Relaxed structures: P63/mmc Lu(10-10) on Pca21 ZrO2(100)

4 cells of Lu(10-10) on 3 of ZrO2(100), with [1-210] along [011]; the film is strained by +2.5% and −1.4% in the plane and −0.8% along its normal. The learned potential PET-MAD placed the film on the substrate, for up to three pairs of terminations. DFT then relaxed up to 6 Å on each side of the interface, with the rest of the substrate held and the rest of the film rigid, and the same atoms of each slab alone.

The interface (Lu32O84Zr42), relaxed in r2SCAN+rVV10:
158
Lattice="5.0641 5.0854 0 -10.1283 5.0854 0 0 0 43.2" pbc="T T F"
O -5.038 3.837 7.23
O 0.026 3.836 7.23
O -5.038 8.922 7.23
O -7.619 6.23 7.412
O -2.555 6.23 7.412
O 2.509 6.23 7.412
Zr -3.848 2.555 8.18
Zr 1.216 2.555 8.18
Zr -3.848 7.64 8.18
Zr -6.298 5.036 8.335
Zr -1.233 5.036 8.335
Zr 3.831 5.036 8.335
O -2.325 3.485 9.034
O 2.74 3.485 9.034
O -2.325 8.57 9.034
O 0.097 1.267 9.291
O -4.967 6.352 9.291
O 0.097 6.352 9.291
O -4.953 3.8 9.828
O 0.111 3.8 9.828
O -4.953 8.885 9.828
O -7.363 5.948 10.157
O -2.299 5.948 10.157
O 2.765 5.948 10.157
Zr -1.213 2.543 10.776
Zr -6.277 7.628 10.776
Zr -1.213 7.629 10.776
Zr -8.939 5.065 11.064
Zr -3.875 5.065 11.064
Zr 1.19 5.065 11.064
O -2.859 3.311 11.659
O 2.206 3.311 11.659
O -2.859 8.397 11.659
O -0.178 1.264 12.078
O -5.242 6.349 12.078
O -0.178 6.349 12.078
O -5.248 3.803 12.399
O -0.184 3.803 12.399
O -5.248 8.888 12.399
O -7.954 5.795 12.87
O -2.889 5.795 12.87
O 2.175 5.795 12.87
Zr -3.885 2.551 13.406
Zr 1.179 2.551 13.406
Zr -3.885 7.636 13.406
Zr -6.244 5.094 13.731
Zr -1.179 5.094 13.731
Zr 3.885 5.094 13.731
O -2.175 3.252 14.267
O 2.889 3.252 14.267
O -2.175 8.337 14.267
O 0.195 1.272 14.794
O -4.869 6.357 14.794
O 0.195 6.357 14.794
O -4.869 3.814 14.979
O 0.195 3.814 14.979
O -4.869 8.9 14.979
O -7.239 5.795 15.506
O -2.175 5.795 15.506
O 2.889 5.795 15.506
Zr -1.179 2.551 16.042
Zr -6.244 7.636 16.042
Zr -1.179 7.636 16.042
Zr -8.949 5.094 16.366
Zr -3.885 5.094 16.366
Zr 1.179 5.094 16.366
O -2.889 3.252 16.902
O 2.175 3.252 16.902
O -2.889 8.337 16.902
O -0.195 1.272 17.43
O -5.259 6.357 17.43
O -0.195 6.357 17.43
O -5.259 3.814 17.614
O -0.195 3.814 17.614
O -5.259 8.9 17.614
O -7.954 5.795 18.142
O -2.889 5.795 18.142
O 2.175 5.795 18.142
Zr -3.885 2.551 18.678
Zr 1.179 2.551 18.678
Zr -3.885 7.636 18.678
Zr -6.244 5.094 19.002
Zr -1.179 5.094 19.002
Zr 3.885 5.094 19.002
O -2.175 3.252 19.538
O 2.889 3.252 19.538
O -2.175 8.337 19.538
O -4.869 6.346 20.003
O 0.172 1.277 20.062
O 0.199 6.354 20.061
O -4.88 3.807 20.238
O 0.222 3.825 20.273
O -4.874 8.905 20.269
O -7.281 5.83 20.765
O -2.153 5.787 20.794
O 2.884 5.773 20.857
Zr -1.185 2.552 21.323
Zr -6.237 7.635 21.304
Zr -1.171 7.627 21.312
Zr -3.85 5.032 21.597
Zr -8.948 5.09 21.655
Zr 1.158 5.079 21.676
O -2.907 3.172 22.152
O -2.84 8.396 22.155
O 2.268 3.344 22.294
O -5.217 6.309 22.499
O -0.222 1.276 22.721
O -0.184 6.34 22.725
O -5.21 3.764 22.876
O -0.204 3.817 22.873
O -5.241 8.869 22.962
O -7.978 5.897 23.416
O -2.955 5.731 23.464
Zr 1.15 2.586 23.945
O 1.968 5.582 23.883
Zr -3.928 7.537 23.948
Zr -3.913 2.485 24.01
Zr -6.284 5.028 24.048
Zr -1.237 5.055 24.259
Zr 3.944 5.093 24.256
O -2.092 3.105 24.642
O -2.33 8.533 24.72
O -5.395 6.548 24.997
O 2.565 3.314 25.416
O 0.282 1.248 25.493
O -0.121 6.486 25.64
Lu 1.381 4.98 26.252
Lu -1.193 2.57 26.465
Lu -4.736 6.05 26.849
Lu -2.394 8.618 26.753
Lu -8.145 6.937 27.049
Lu -5.61 9.478 27.237
Lu -4.367 2.932 27.289
Lu -1.538 5.622 27.489
Lu 2.592 6.25 29.301
Lu 0.213 3.7 29.364
Lu -6.344 5.047 29.419
Lu -3.726 7.596 29.493
Lu -3.095 4.388 30.184
Lu -9.44 5.649 30.179
Lu -6.848 8.2 30.191
Lu -0.545 6.951 30.265
Lu -1.177 2.478 32.346
Lu 1.355 5.021 32.346
Lu -4.976 6.292 32.346
Lu -2.444 8.835 32.346
Lu -4.337 3.117 33.293
Lu -1.805 5.66 33.293
Lu -8.136 6.931 33.293
Lu -5.603 9.474 33.293
Lu 0.089 3.746 35.182
Lu -6.242 5.018 35.182
Lu 2.621 6.289 35.182
Lu -3.71 7.56 35.182
Lu -3.076 4.383 36.14
Lu -9.406 5.655 36.14
Lu -0.544 6.926 36.14
Lu -6.874 8.198 36.14

The strained slab of P63/mmc Lu(10-10) alone (Lu32), relaxed in r2SCAN+rVV10:
32
Lattice="5.0641 5.0854 0 -10.1283 5.0854 0 0 0 23.04" pbc="T T F"
Lu -1.173 2.617 6.559
Lu -7.504 3.888 6.559
Lu 1.359 5.16 6.559
Lu -4.971 6.431 6.559
Lu -4.338 3.253 7.596
Lu -1.806 5.796 7.596
Lu -8.136 7.067 7.596
Lu -5.604 9.61 7.596
Lu -2.44 1.346 9.451
Lu 0.092 3.888 9.451
Lu -6.238 5.16 9.451
Lu -3.706 7.702 9.451
Lu -3.072 4.525 10.449
Lu -9.402 5.796 10.449
Lu -0.54 7.068 10.449
Lu -6.87 8.339 10.449
Lu -1.176 2.615 12.53
Lu -7.507 3.887 12.53
Lu 1.356 5.158 12.53
Lu -4.974 6.429 12.53
Lu -4.336 3.255 13.478
Lu -1.804 5.797 13.478
Lu -8.134 7.069 13.478
Lu -5.602 9.611 13.478
Lu -2.442 1.341 15.367
Lu 0.09 3.884 15.367
Lu -6.241 5.155 15.367
Lu -3.708 7.698 15.367
Lu -3.075 4.521 16.325
Lu -9.405 5.792 16.325
Lu -0.543 7.064 16.325
Lu -6.873 8.335 16.325
